Relaxed point defects in Ca5SnPd2 (I4/mcm)

Each is one defect in a periodic cell, named by the atoms that it adds and removes. Nearby atoms may have rearranged, and its site needn't be the most stable one. Unless it was free, the lattice is the bulk crystal's, which may come from another functional.

One interstitial H atom (Ca10HPd4Sn2, net moment 0.6 μB), relaxed in r2SCAN with the lattice free:
17
Lattice="-7.9143 0 0 0 -7.9143 0 11.8715 11.8715 7.073" pbc="T T T"
Pd -2.957 -7.018 0.031
Pd -4.948 -1.095 0.031
Pd -6.914 -5.053 0.102
Ca -3.952 -4.057 0.066
Pd -0.991 -3.061 0.102
Ca 0.005 -0.1 0.066
Ca 1.326 -2.736 2.001
Ca -1.316 2.536 2.001
Ca -2.69 -1.362 2.069
Ca 2.7 1.162 2.069
Sn 0.005 -0.1 3.603
H 3.962 -0.1 3.603
Sn 3.962 3.857 3.603
Ca 5.224 1.162 5.137
Ca 2.7 6.552 5.137
Ca 1.326 2.536 5.205
Ca 6.598 5.179 5.205
